Relaxed crystal structures

ScFe6Si6 (P6/mmm), relaxed in PBEsol:
{"group": "P6/mmm", "cell": {"a": 4.823, "c": 7.675}, "sites": [["Sc", "1a", 0, 0, 0], ["Fe", "6i", 0.5, 0, 0.2494], ["Si", "2c", "1/3", "2/3", 0], ["Si", "2d", "1/3", "2/3", 0.5], ["Si", "2e", 0, 0, 0.3459]]}

ScCo6In4Ga2 (P6/mmm), relaxed in PBEsol:
{"group": "P6/mmm", "cell": {"a": 5.086, "c": 8.457}, "sites": [["Sc", "1a", 0, 0, 0], ["Co", "6i", 0.5, 0, 0.2264], ["Ga", "2c", "1/3", "2/3", 0], ["In", "2d", "1/3", "2/3", 0.5], ["In", "2e", 0, 0, 0.3294]]}
